Relaxed crystal structures

CaBi6O4(PO4)4 (P-1), relaxed in HSE06:
{"group": "P-1", "cell": {"a": 6.937, "b": 7.621, "c": 9.285, "alpha": 107.19, "beta": 93.48, "gamma": 112.59}, "sites": [["Ca", "1a", 0, 0, 0], ["Bi", "2i", 0.1947, 0.6949, 0.6764], ["Bi", "2i", 0.3376, 0.1298, 0.516], ["Bi", "2i", 0.4321, 0.7898, 0.08], ["P", "2i", 0.0518, 0.2649, 0.7637], ["P", "2i", 0.3387, 0.3863, 0.2506], ["O", "2i", 0.0562, 0.798, 0.4053], ["O", "2i", 0.1072, 0.8254, 0.1415], ["O", "2i", 0.1177, 0.2474, 0.2667], ["O", "2i", 0.1552, 0.4988, 0.8328], ["O", "2i", 0.2213, 0.1798, 0.7602], ["O", "2i", 0.3248, 0.9045, 0.8994], ["O", "2i", 0.3462, 0.3051, 0.0793], ["O", "2i", 0.3668, 0.6067, 0.3023], ["O", "2i", 0.445, 0.9679, 0.6321], ["O", "2i", 0.4859, 0.628, 0.6495]]}

Bi2Mg4O9 (P3c1), relaxed in HSE06:
{"group": "P3c1", "cell": {"a": 5.285, "c": 14.207}, "sites": [["Bi", "2a", 0, 0, 0], ["Bi", "2c", "2/3", "1/3", 0.3214], ["Mg", "2b", "1/3", "2/3", 0.667], ["Mg", "2a", 0, 0, 0.2789], ["Mg", "2c", "2/3", "1/3", 0.6205], ["Mg", "2b", "1/3", "2/3", 0.9606], ["O", "6d", 0.032, 0.3654, 0.0575], ["O", "6d", 0.6994, 0.6996, 0.3936], ["O", "6d", 0.3664, 0.0334, 0.7266]]}
